Relaxed structures from a DFT study of an N vacancy near the interface of Si3N4 on the polar faces of GaN

They can include metastable forms and reference structures, such as a clean host or a free molecule. Learned potentials proposed many of the starting structures, and made any amorphous part.

A periodic cell (Ga75H21N145Si50, charge +3), relaxed in r2SCAN:
291
Lattice="11.4786 0 0 -0.4415 11.4701 0 -0.2932 -0.2245 23.9293" pbc="T T T"
H 7.296 10.277 0.029
N 10.161 1.223 0.454
N 0.03 6.626 0.565
N 9.182 4.399 0.694
N 1.693 0.429 0.848
N 6.999 1.965 0.796
N 3.846 2.712 0.841
N 6.133 4.98 0.768
N 2.174 8.853 0.84
N 10.546 9.631 0.797
N 4.305 11.097 0.771
N 0.76 3.559 0.855
N 3.061 5.774 0.873
N 8.312 7.353 0.945
N 5.274 8.079 0.902
N 7.429 10.398 1.021
Ga 8.741 2.494 1.259
Ga 9.242 10.966 1.333
Ga 6.538 0.27 1.438
Ga 0.408 1.671 1.368
Ga 5.699 3.168 1.413
Ga 10.95 4.87 1.435
Ga 4.756 6.264 1.419
Ga 1.792 7.028 1.374
Ga 10.139 7.84 1.368
Ga 0.851 10.179 1.393
Ga 3.379 0.901 1.46
Ga 2.589 4.083 1.471
Ga 7.849 5.559 1.47
Ga 3.926 9.341 1.489
Ga 7.005 8.61 1.573
N 0.37 1.738 3.347
N 8.811 2.502 3.278
N 10.121 7.846 3.333
N 9.237 10.935 3.314
N 6.55 0.195 3.4
N 3.491 0.947 3.411
N 5.672 3.259 3.375
N 2.587 3.999 3.416
N 10.981 4.831 3.356
N 7.891 5.548 3.394
N 4.831 6.315 3.393
N 1.708 7.088 3.365
N 3.927 9.365 3.414
N 0.83 10.121 3.373
N 7.019 8.61 3.481
Ga 1.7 0.449 3.982
Ga 10.107 1.237 3.992
Ga 7.029 1.993 3.955
Ga 3.92 2.733 4.025
Ga 0.82 3.505 3.995
Ga 9.225 4.264 3.985
Ga 6.118 5.028 4.021
Ga 3.042 5.804 3.979
Ga -0.034 6.601 4.021
Ga 8.367 7.332 4.024
Ga 2.141 8.862 4.017
Ga 10.548 9.646 3.981
Ga 7.471 10.428 4.004
Ga 5.242 8.082 4.056
Ga 4.364 11.157 4.051
N 7.036 1.988 5.939
N 9.242 4.273 5.947
N 1.715 0.456 5.965
N 10.117 1.224 5.967
N 3.933 2.742 5.984
N 0.837 3.506 5.961
N 6.144 5.031 5.973
N 3.05 5.803 5.955
N -0.039 6.583 5.984
N 8.37 7.343 5.984
N 5.249 8.095 6.001
N 2.157 8.876 5.978
N 10.553 9.646 5.961
N 7.477 10.416 5.967
N 4.371 11.16 6.005
Ga 6.586 0.214 6.592
Ga 3.474 0.966 6.608
Ga 0.407 1.726 6.612
Ga 8.789 2.492 6.584
Ga 5.703 3.241 6.587
Ga 2.607 4.02 6.586
Ga 11.009 4.782 6.577
Ga 7.911 5.544 6.559
Ga 4.813 6.297 6.59
Ga 1.748 7.086 6.581
Ga 10.132 7.875 6.596
Ga 7.023 8.63 6.561
Ga 3.921 9.374 6.603
Ga 0.842 10.154 6.604
Ga 9.236 10.917 6.596
N 11.038 4.784 8.548
N 7.924 5.556 8.521
N 1.763 7.09 8.543
N 7.022 8.635 8.526
N 6.586 0.203 8.571
N 3.48 0.968 8.577
N 0.422 1.716 8.601
N 8.798 2.502 8.555
N 5.711 3.238 8.556
N 2.617 4.014 8.558
N 4.83 6.285 8.553
N 10.149 7.897 8.605
N 3.923 9.363 8.557
N 0.857 10.153 8.605
N 9.239 10.916 8.582
Ga 9.26 4.294 9.123
Ga 6.165 5.014 9.148
Ga 0.013 6.573 9.102
Ga 8.34 7.353 9.068
Ga 5.257 8.083 9.118
Ga 10.122 1.234 9.194
Ga 7.036 1.983 9.194
Ga 3.941 2.748 9.194
Ga 0.877 3.496 9.213
Ga 3.058 5.791 9.178
Ga 2.172 8.861 9.215
Ga 10.583 9.71 9.21
Ga 7.469 10.404 9.183
Ga 4.356 11.15 9.155
Ga 1.75 0.45 9.275
N 8.375 7.386 11.038
N 10.105 1.236 11.145
N 9.294 4.35 11.076
N 6.212 4.998 11.133
N 3.051 5.79 11.136
N 0.011 6.629 11.087
N 5.276 8.047 11.07
N 4.321 11.107 11.104
N 7.055 1.971 11.185
N 3.954 2.755 11.166
N 0.876 3.504 11.22
N 2.183 8.835 11.191
N 7.463 10.389 11.172
N 1.768 0.423 11.283
Ga 10.149 7.906 11.385
N 10.582 9.733 11.434
Ga 6.514 0.165 11.719
Ga 8.836 2.571 11.714
Ga 11.065 4.856 11.655
Ga 7.958 5.608 11.65
Ga 4.84 6.253 11.684
Ga 7.013 8.595 11.672
Ga 3.974 9.304 11.712
Ga 3.545 0.972 11.832
Ga 0.392 1.697 11.849
Ga 5.721 3.224 11.776
Ga 1.76 7.058 11.815
Ga 2.642 4.028 11.865
Ga 9.137 11.022 11.894
Ga 0.986 10.112 12.029
H 0.236 1.488 13.384
N 6.095 -0.044 13.543
H 3.92 1.169 13.467
N 9.06 2.998 13.57
N 8.457 5.879 13.56
N 5 6.1 13.603
N 6.916 8.227 13.575
N 11.105 5.121 13.675
N 4.11 8.76 13.745
N 2.896 4.231 13.766
N 1.647 7.118 13.759
N 9.023 0.021 13.939
N 5.556 3.166 13.851
H 0.119 4.241 13.9
N 1.573 9.803 13.962
H 6.514 3.396 14.136
Si 9.402 4.584 14.12
H 4.396 9.703 14.068
Si 5.414 7.619 14.208
Si 4.507 4.633 14.318
Si 8.078 7.289 14.304
Si 5.501 1.306 14.519
H 0.418 2.441 14.546
Si 2.494 8.423 14.488
H 9.314 11.002 14.501
Si 6.951 11.232 14.623
Si 8.822 1.745 14.717
Si 0.661 6.23 14.761
N 7.217 1.428 15.218
N 0.549 3.205 15.217
Si 2.168 3.715 15.206
Si 0.889 10.551 15.271
N 1.509 0.747 15.52
N 10.668 10.575 15.699
N 3.378 2.661 15.811
N 9.285 4.34 15.774
N 8.544 7.909 15.804
N 4.639 0.411 15.904
N 5.742 7.645 15.909
N 6.604 10.201 15.916
N 10.045 1.77 15.965
N 4.595 4.845 16.041
N 1.759 5.287 16.141
N -0.327 6.728 16.079
Si 10.616 3.361 16.243
N 2.846 7.999 16.16
Si -0.128 0.743 16.308
Si 3.009 1.109 16.304
H 9.156 5.107 16.423
Si 7.056 8.648 16.453
Si 9.863 7.565 16.916
Si 4.41 7.912 16.923
N 1.312 9.971 16.902
Si 5.271 10.868 16.931
Si 4.446 3.365 16.979
H 6.346 2.141 17.06
Si 3.332 5.456 17.088
Si 0.411 5.643 17.3
Si -0.334 10.161 17.335
N 4.27 9.553 17.534
Si 2.533 9.13 17.646
N 5.605 2.391 17.721
N 11.079 4.114 17.682
H 6.835 6.025 17.804
N 2.546 1.351 17.924
N -0.141 0.275 18.023
N 10.327 8.874 17.956
N 3.261 4.043 18.07
N 9.416 6.399 18.072
N 3.998 6.676 18.076
N 7.118 8.769 18.145
N 6.843 0.138 18.165
H 2.039 0.6 18.372
N 0.614 6.684 18.646
H 8.711 2.084 18.715
Si 7.928 5.963 18.79
Si 2.591 2.737 18.928
Si 7.364 10.373 18.89
Si 5.874 1.283 19.147
Si 10.037 3.826 19.136
N 9.625 2.154 19.156
N 8.346 4.397 19.334
Si 10.551 6.482 19.424
N 2.096 8.819 19.353
Si 10.365 0.646 19.458
N 8.976 10.641 19.506
Si 6.5 8.114 19.722
Si 10.101 9.271 19.668
Si 4.26 6.249 19.819
N 4.944 -0.065 19.921
N 1.253 3.008 19.99
Si 1.61 7.246 20.009
N 3.797 2.324 20.059
N 5.404 4.881 20.112
N 10.903 4.948 20.112
N 7.496 6.841 20.227
N 4.884 7.904 20.232
N 2.568 5.838 20.309
N 9.88 7.748 20.33
N 6.618 9.748 20.304
N 6.379 2.461 20.363
Si 7.1 4.018 20.443
N 2.127 0.315 20.5
N -0.034 9.868 20.604
Si 1.712 10.059 20.598
Si 1.111 4.631 20.659
Si 3.757 0.76 20.77
Si 4.874 3.367 20.751
Si 4.761 9.735 20.797
Si 1.111 1.575 21.086
H -0.399 10.672 21.135
N 10.98 0.9 21.162
Si 8.673 7.35 21.491
H 0.157 8.222 21.544
N 0.689 7.353 21.586
N 3.126 9.865 21.673
Si 7.237 10.09 21.918
N 8.349 0.273 22.149
N 7.352 4.295 22.169
N 8.173 8.732 22.31
N 4.071 0.946 22.444
N 4.503 3.638 22.404
N 0.759 4.82 22.352
N 9.534 6.016 22.378
N 5.511 10.147 22.387
H 7.548 0.816 22.497
Si 9.789 1.24 22.527
N 10.112 3.018 22.525
H 5.486 6.108 22.549
N 1.668 2.293 22.551
Si -0.176 6.228 22.688
Si 8.958 4.381 22.85
Si 5.777 4.717 22.954
Si 4.04 10.834 22.953
Si 3.424 2.403 23.054
Si 0.368 3.337 23.068
H 1.937 8.626 23.747
H 10.188 9.393 23.705
H 5.025 7.906 23.812
H 7.963 7.279 23.864

A periodic cell (Ga75H21N145Si50, charge +1), relaxed in r2SCAN:
291
Lattice="11.4786 0 0 -0.4415 11.4701 0 -0.2932 -0.2245 23.9293" pbc="T T T"
H 7.284 10.289 0.016
N 10.165 1.223 0.448
N 0.035 6.624 0.558
N 9.186 4.398 0.686
N 1.692 0.428 0.842
N 7.001 1.964 0.793
N 3.849 2.71 0.835
N 0.765 3.557 0.847
N 6.137 4.979 0.762
N 2.172 8.853 0.837
N 10.546 9.63 0.792
N 4.31 11.091 0.76
N 3.062 5.772 0.867
N 8.312 7.353 0.933
N 5.271 8.076 0.897
N 7.428 10.398 1.009
Ga 8.743 2.493 1.26
Ga 9.241 10.966 1.33
Ga 6.539 0.269 1.441
Ga 0.409 1.67 1.372
Ga 5.701 3.168 1.413
Ga 10.953 4.868 1.431
Ga 4.755 6.26 1.42
Ga 1.792 7.026 1.377
Ga 10.14 7.838 1.363
Ga 0.849 10.179 1.396
Ga 3.379 0.897 1.455
Ga 2.591 4.082 1.472
Ga 7.852 5.558 1.466
Ga 3.924 9.34 1.489
Ga 7.005 8.611 1.565
N 0.365 1.739 3.348
N 8.807 2.503 3.276
N 10.975 4.832 3.349
N 10.115 7.846 3.322
N 9.23 10.936 3.306
N 6.543 0.195 3.397
N 3.483 0.947 3.406
N 5.664 3.259 3.371
N 2.578 4.001 3.415
N 7.885 5.548 3.386
N 4.822 6.315 3.39
N 1.701 7.089 3.361
N 3.917 9.365 3.411
N 0.823 10.122 3.37
N 7.012 8.612 3.469
Ga 1.691 0.447 3.996
Ga 10.1 1.234 4.003
Ga 7.023 1.994 3.962
Ga 3.911 2.733 4.031
Ga 0.81 3.509 4.008
Ga 9.221 4.266 3.994
Ga 6.112 5.029 4.025
Ga 3.031 5.807 3.994
Ga -0.043 6.601 4.027
Ga 8.361 7.334 4.026
Ga 2.13 8.861 4.031
Ga 10.54 9.646 3.988
Ga 7.466 10.427 4.012
Ga 5.237 8.084 4.059
Ga 4.355 11.157 4.055
N 7.022 1.99 5.935
N 9.231 4.277 5.947
N 10.539 9.647 5.949
N 1.697 0.455 5.972
N 10.104 1.222 5.969
N 3.915 2.744 5.983
N 0.816 3.515 5.968
N 6.128 5.034 5.968
N 3.027 5.81 5.962
N -0.057 6.586 5.975
N 8.356 7.344 5.968
N 5.236 8.097 5.995
N 2.136 8.875 5.986
N 7.468 10.417 5.966
N 4.356 11.161 6.001
Ga 6.574 0.212 6.6
Ga 3.457 0.965 6.619
Ga 0.39 1.732 6.629
Ga 8.777 2.496 6.594
Ga 5.688 3.245 6.594
Ga 2.588 4.024 6.602
Ga 10.993 4.8 6.612
Ga 7.898 5.553 6.573
Ga 4.795 6.3 6.599
Ga 1.713 7.087 6.617
Ga 10.115 7.879 6.616
Ga 7.015 8.626 6.577
Ga 3.904 9.373 6.611
Ga 0.814 10.15 6.639
Ga 9.23 10.909 6.625
N 7.901 5.564 8.513
N 4.801 6.288 8.549
N 7.009 8.631 8.522
N 6.565 0.204 8.566
N 3.458 0.967 8.577
N 0.403 1.731 8.606
N 8.781 2.505 8.553
N 5.687 3.24 8.551
N 2.592 4.018 8.563
N 11.013 4.817 8.576
N 1.71 7.092 8.572
N 10.119 7.91 8.568
N 3.902 9.362 8.554
N 0.817 10.148 8.623
N 9.236 10.905 8.594
Ga 9.231 4.307 9.146
Ga 8.35 7.359 9.13
Ga 5.246 8.085 9.125
Ga 10.102 1.228 9.202
Ga 7.017 1.986 9.195
Ga 3.917 2.75 9.203
Ga 0.844 3.519 9.237
Ga 6.148 5.022 9.158
Ga 3.024 5.802 9.191
Ga -0.065 6.631 9.213
Ga 2.148 8.866 9.229
Ga 7.458 10.401 9.186
Ga 4.336 11.147 9.167
Ga 1.721 0.446 9.284
Ga 10.549 9.661 9.334
N 8.344 7.378 11.032
N 10.083 1.248 11.145
N 9.251 4.352 11.082
N 6.17 4.991 11.119
N 3.015 5.802 11.14
N 5.248 8.05 11.061
N 4.3 11.105 11.108
N 7.03 1.974 11.176
N 3.924 2.754 11.164
N 0.841 3.529 11.238
N -0.093 6.7 11.173
N 2.169 8.841 11.197
N 7.445 10.401 11.156
N 1.743 0.431 11.279
N 10.556 9.724 11.408
Ga 6.5 0.164 11.709
Ga 8.812 2.581 11.72
Ga 11.012 4.898 11.677
Ga 7.91 5.625 11.708
Ga 4.813 6.259 11.684
Ga 6.999 8.59 11.673
Ga 3.961 9.296 11.734
Ga 0.368 1.71 11.848
Ga 5.694 3.225 11.766
Ga 1.695 7.066 11.808
Ga 3.519 0.968 11.852
Ga 2.62 4.041 11.871
Ga 9.137 11.011 11.874
Ga 10 7.92 12.006
Ga 0.944 10.107 12.009
H 0.227 1.49 13.386
N 6.106 -0.02 13.539
H 3.853 1.143 13.453
N 9.041 2.98 13.578
N 8.259 5.818 13.618
N 5.015 6.098 13.59
N 6.993 8.274 13.563
N 11.031 5.14 13.69
N 4.16 8.726 13.747
N 2.924 4.229 13.765
N 1.656 7.103 13.761
N 9.037 0.008 13.932
N 5.572 3.148 13.858
H 0.034 4.258 13.929
Si 8.502 7.51 13.999
N 1.609 9.787 13.959
H 6.537 3.4 14.103
Si 9.271 4.599 14.126
H 4.429 9.668 14.078
Si 5.545 7.593 14.188
Si 4.535 4.642 14.311
Si 5.568 1.317 14.545
H 0.433 2.467 14.517
Si 2.535 8.397 14.477
H 9.326 10.974 14.478
Si 6.969 11.194 14.604
Si 8.845 1.721 14.714
Si 0.591 6.256 14.709
N 7.248 1.397 15.242
N 0.565 3.222 15.199
Si 2.184 3.736 15.203
Si 0.929 10.543 15.262
N 1.543 0.744 15.511
N 8.61 7.936 15.746
N 10.707 10.575 15.694
N 3.39 2.671 15.819
N 9.275 4.32 15.786
N 4.671 0.419 15.908
N 5.781 7.62 15.903
N 6.625 10.175 15.905
N 10.077 1.764 15.955
N 4.621 4.843 16.04
N -0.302 6.734 16.087
Si 10.626 3.369 16.22
N 1.795 5.277 16.163
N 2.879 7.992 16.161
Si -0.093 0.743 16.29
Si 3.039 1.113 16.295
H 9.131 5.096 16.419
Si 7.128 8.595 16.385
Si 9.86 7.581 16.875
Si 4.458 7.908 16.899
N 1.35 9.976 16.903
Si 5.307 10.848 16.91
H 6.368 2.132 17.049
Si 4.472 3.368 16.974
Si 3.356 5.456 17.082
Si 0.443 5.646 17.279
Si -0.3 10.157 17.323
N 4.303 9.546 17.531
Si 2.569 9.116 17.626
N 5.635 2.393 17.718
N -0.381 4.116 17.668
H 6.846 6.019 17.798
N 2.574 1.349 17.922
N -0.111 0.275 18.016
N 10.371 8.868 17.953
N 3.305 4.047 18.084
N 9.432 6.413 18.058
N 4.029 6.676 18.069
N 7.154 8.758 18.111
N 6.875 0.13 18.154
H 2.056 0.601 18.359
N 0.639 6.675 18.645
H 8.751 2.08 18.665
Si 7.95 5.965 18.769
Si 2.616 2.739 18.919
Si 7.396 10.355 18.858
Si 5.912 1.275 19.13
N 9.643 2.153 19.147
Si 10.057 3.828 19.111
N 8.363 4.398 19.321
N 2.122 8.814 19.345
Si 10.387 0.643 19.438
Si 10.566 6.486 19.398
N 9.001 10.637 19.496
Si 10.131 9.267 19.648
Si 6.527 8.112 19.683
Si 4.282 6.251 19.801
N 4.971 -0.061 19.915
N 1.269 3.008 19.979
Si 1.63 7.243 19.998
N 3.802 2.328 20.07
N 5.426 4.879 20.114
N 10.914 4.949 20.101
N 7.516 6.839 20.214
N 4.913 7.904 20.221
N 2.592 5.839 20.309
N 9.906 7.747 20.323
N 6.644 9.743 20.282
N 6.398 2.46 20.355
Si 7.115 4.022 20.426
N 2.149 0.312 20.497
Si 1.121 4.633 20.643
N -0.008 9.864 20.599
Si 1.736 10.053 20.583
Si 4.894 3.363 20.744
Si 3.779 0.76 20.761
Si 4.789 9.73 20.777
Si 1.131 1.575 21.073
H -0.374 10.666 21.131
N 10.999 0.901 21.152
Si 8.691 7.349 21.471
H 0.178 8.221 21.541
N 0.711 7.352 21.587
N 3.152 9.861 21.66
Si 7.261 10.083 21.896
N 8.37 0.268 22.138
N 7.365 4.293 22.161
N 0.771 4.817 22.341
N 8.194 8.728 22.3
N 4.088 0.942 22.44
N 4.521 3.633 22.401
N 9.547 6.014 22.369
N 5.536 10.145 22.372
H 7.567 0.806 22.489
Si 9.806 1.239 22.514
N 1.682 2.291 22.543
N 10.124 3.016 22.519
H 5.5 6.106 22.544
Si -0.163 6.226 22.677
Si 8.97 4.38 22.841
Si 5.791 4.714 22.946
Si 4.061 10.828 22.939
Si 3.437 2.399 23.046
Si 0.381 3.335 23.059
H 1.932 8.624 23.744
H 10.187 9.393 23.7
H 5.019 7.903 23.806
H 7.966 7.278 23.852

A periodic cell (Ga75H21N145Si50, charge +3), relaxed in r2SCAN:
291
Lattice="11.4786 0 0 -0.4415 11.4701 0 -0.2932 -0.2245 23.9293" pbc="T T T"
H 7.275 10.286 0.031
N 10.167 1.224 0.451
N 0.035 6.625 0.574
N 9.187 4.401 0.693
N 1.697 0.429 0.839
N 7.002 1.964 0.791
N 3.851 2.714 0.845
N 6.14 4.981 0.765
N 2.177 8.854 0.842
N 10.55 9.631 0.794
N 4.312 11.094 0.788
N 0.766 3.561 0.857
N 3.064 5.776 0.865
N 8.315 7.355 0.942
N 5.276 8.079 0.9
N 7.43 10.399 1.02
Ga 8.742 2.495 1.261
Ga 9.244 10.965 1.33
Ga 0.414 1.67 1.37
Ga 5.705 3.169 1.414
Ga 10.952 4.868 1.44
Ga 4.758 6.264 1.418
Ga 1.798 7.029 1.381
Ga 10.14 7.843 1.371
Ga 0.853 10.181 1.394
Ga 6.544 0.273 1.451
Ga 3.38 0.901 1.465
Ga 2.594 4.087 1.473
Ga 7.853 5.561 1.47
Ga 3.928 9.337 1.498
Ga 7.006 8.611 1.573
N 0.369 1.738 3.343
N 8.809 2.503 3.273
N 10.118 7.848 3.33
N 9.235 10.934 3.308
N 6.548 0.196 3.405
N 3.487 0.948 3.412
N 5.669 3.261 3.371
N 2.584 4.002 3.412
N 10.978 4.832 3.355
N 7.888 5.55 3.39
N 4.828 6.318 3.388
N 1.706 7.09 3.364
N 3.924 9.365 3.418
N 0.827 10.123 3.37
N 7.016 8.611 3.478
Ga 1.695 0.449 3.987
Ga 10.104 1.236 3.988
Ga 7.025 1.996 3.956
Ga 3.916 2.735 4.023
Ga 0.818 3.507 3.995
Ga 9.221 4.265 3.984
Ga 6.114 5.03 4.018
Ga 3.04 5.806 3.98
Ga -0.038 6.602 4.02
Ga 8.365 7.334 4.022
Ga 2.137 8.864 4.02
Ga 10.546 9.647 3.982
Ga 7.47 10.428 4.005
Ga 5.241 8.083 4.059
Ga 4.359 11.157 4.054
N 7.024 1.988 5.931
N 9.23 4.274 5.94
N 3.041 5.806 5.948
N 1.704 0.457 5.965
N 10.109 1.223 5.956
N 3.921 2.746 5.977
N 0.828 3.509 5.955
N 6.131 5.033 5.965
N -0.047 6.584 5.977
N 8.363 7.345 5.975
N 5.243 8.097 6.002
N 2.149 8.879 5.977
N 10.547 9.646 5.958
N 7.472 10.415 5.965
N 4.36 11.16 6.005
Ga 6.578 0.213 6.585
Ga 3.463 0.971 6.603
Ga 0.394 1.731 6.609
Ga 8.779 2.489 6.574
Ga 5.691 3.244 6.58
Ga 2.596 4.025 6.585
Ga 10.997 4.784 6.574
Ga 7.898 5.549 6.552
Ga 4.8 6.298 6.588
Ga 1.738 7.087 6.576
Ga 10.123 7.874 6.595
Ga 7.02 8.629 6.564
Ga 3.911 9.374 6.607
Ga 0.833 10.154 6.609
Ga 9.23 10.917 6.596
N 8.779 2.491 8.533
N 5.69 3.239 8.544
N 11.014 4.786 8.536
N 7.896 5.564 8.505
N 4.808 6.29 8.548
N 1.753 7.093 8.529
N 7.02 8.631 8.527
N 6.573 0.198 8.558
N 3.464 0.978 8.568
N 0.404 1.725 8.59
N 2.602 4.026 8.552
N 10.136 7.894 8.593
N 3.91 9.363 8.566
N 0.843 10.154 8.613
N 9.231 10.915 8.58
Ga 9.226 4.289 9.099
Ga 6.14 5.016 9.138
Ga 0.005 6.573 9.1
Ga 8.337 7.346 9.081
Ga 5.256 8.08 9.111
Ga 4.343 11.162 9.137
Ga 10.107 1.237 9.191
Ga 7.016 1.982 9.175
Ga 3.92 2.759 9.191
Ga 0.859 3.509 9.211
Ga 3.037 5.801 9.186
Ga 2.153 8.853 9.217
Ga 10.564 9.698 9.214
Ga 7.46 10.404 9.177
Ga 1.73 0.465 9.26
N 9.215 4.328 11.02
N 10.088 1.241 11.145
N 6.156 5 11.11
N 3.027 5.81 11.148
N 0.021 6.622 11.056
N 8.375 7.372 11.059
N 5.282 8.05 11.066
N 4.304 11.127 11.088
N 7.013 1.962 11.155
N 3.923 2.769 11.165
N 0.863 3.52 11.199
N 2.166 8.83 11.211
N 7.452 10.392 11.165
N 1.745 0.454 11.263
Ga 10.159 7.867 11.427
N 10.562 9.718 11.432
Ga 10.986 4.832 11.648
Ga 7.902 5.589 11.646
Ga 3.974 9.319 11.632
Ga 6.502 0.168 11.701
Ga 8.789 2.565 11.699
Ga 4.814 6.263 11.69
Ga 7.023 8.596 11.68
Ga 3.524 0.988 11.82
Ga 0.371 1.737 11.846
Ga 5.696 3.226 11.76
Ga 2.618 4.051 11.875
Ga 1.722 7.041 11.872
Ga 9.127 11.023 11.886
Ga 0.957 10.15 11.963
H 0.239 1.572 13.39
N 10.725 5.221 13.445
N 6.098 -0.049 13.536
H 3.936 1.185 13.457
N 8.876 2.964 13.557
N 8.131 5.764 13.593
N 4.986 6.155 13.614
N 6.95 8.281 13.601
N 4.215 8.9 13.716
N 5.584 3.173 13.845
N 2.955 4.29 13.779
N 1.806 7.217 13.837
N 9.013 0.012 13.944
H 4.6 9.86 13.908
N 1.602 9.972 13.91
Si 9.276 4.569 14.044
H 0.041 4.898 13.976
H 6.561 3.382 14.083
Si 5.439 7.668 14.188
Si 4.57 4.661 14.333
Si 8.06 7.238 14.297
Si 2.598 8.656 14.316
H 0.379 2.762 14.385
Si 5.513 1.309 14.51
H 9.31 11.001 14.5
Si 6.951 11.206 14.622
Si 8.789 1.74 14.712
N 0.55 3.426 15.151
Si 2.188 3.806 15.192
N 7.199 1.381 15.259
Si 0.886 10.638 15.253
Si 1.445 6.837 15.437
N 1.488 0.831 15.529
N 9.268 4.39 15.731
N 10.67 10.626 15.684
N 3.366 2.706 15.824
N 8.571 7.853 15.809
N 4.624 0.427 15.89
N 10.07 1.851 15.906
N 5.704 7.657 15.904
N 6.599 10.173 15.915
N 4.703 4.819 16.076
N 2.725 7.994 16.083
Si 10.621 3.463 16.166
N -0.119 6.808 16.181
Si -0.141 0.81 16.293
Si 3.002 1.15 16.295
H 9.106 5.175 16.346
N 1.941 5.354 16.332
Si 7.066 8.616 16.451
Si 9.944 7.573 16.916
Si 4.367 7.904 16.907
N 1.309 10.02 16.891
Si 5.274 10.877 16.903
Si 4.522 3.312 16.962
H 6.403 2.061 17.055
Si 3.494 5.372 17.208
Si -0.348 10.21 17.318
Si 0.448 5.621 17.386
N 4.209 9.548 17.447
N 5.666 2.342 17.71
N 11.094 4.111 17.666
Si 2.506 9.219 17.712
H 6.886 6.049 17.773
N 2.577 1.335 17.934
N -0.152 0.318 18.009
N 10.352 8.905 17.957
N 3.408 3.98 18.138
N 9.479 6.413 18.075
N 4.023 6.701 18.091
N 7.114 8.759 18.144
N 6.832 0.104 18.166
H 2.005 0.609 18.34
H 8.72 2.095 18.674
N 0.649 6.674 18.73
Si 7.97 5.983 18.768
Si 7.374 10.361 18.888
Si 2.656 2.702 18.954
Si 10.039 3.826 19.119
Si 5.884 1.269 19.158
N 9.611 2.161 19.158
N 8.362 4.414 19.315
N 2.102 8.843 19.383
Si 10.361 0.662 19.457
Si 10.573 6.481 19.462
N 8.986 10.647 19.503
Si 6.52 8.114 19.728
Si 10.12 9.282 19.672
N 4.959 -0.095 19.935
Si 4.292 6.263 19.866
N 1.309 3.014 19.991
N 3.856 2.28 20.075
N 5.429 4.884 20.124
N 10.915 4.924 20.115
Si 1.635 7.253 20.062
N 7.523 6.844 20.216
N 2.611 5.854 20.341
N 9.902 7.759 20.343
N 4.905 7.912 20.254
N 6.641 9.745 20.313
N 6.414 2.464 20.357
Si 7.125 4.029 20.434
N 2.142 0.32 20.517
N -0.029 9.881 20.627
Si 1.714 10.073 20.638
Si 1.127 4.626 20.667
Si 3.78 0.731 20.799
Si 4.909 3.356 20.759
Si 4.783 9.732 20.82
Si 1.126 1.583 21.09
H -0.399 10.691 21.147
N 10.991 0.917 21.152
Si 8.691 7.353 21.497
N 0.711 7.366 21.623
H 0.172 8.231 21.576
N 3.138 9.868 21.694
Si 7.258 10.091 21.927
N 8.364 0.275 22.15
N 7.369 4.303 22.163
N 8.187 8.73 22.317
N 4.52 3.633 22.404
N 0.773 4.823 22.356
N 9.552 6.018 22.376
N 5.529 10.145 22.401
H 7.564 0.812 22.51
N 4.09 0.94 22.466
Si 9.799 1.247 22.532
N 10.125 3.022 22.527
H 5.495 6.109 22.547
N 1.681 2.298 22.554
Si -0.162 6.23 22.708
Si 8.971 4.383 22.852
Si 5.792 4.718 22.953
Si 4.058 10.83 22.978
Si 3.438 2.402 23.061
Si 0.379 3.339 23.074
H 10.192 9.392 23.702
H 5.024 7.91 23.81
H 1.942 8.624 23.75
H 7.965 7.283 23.861
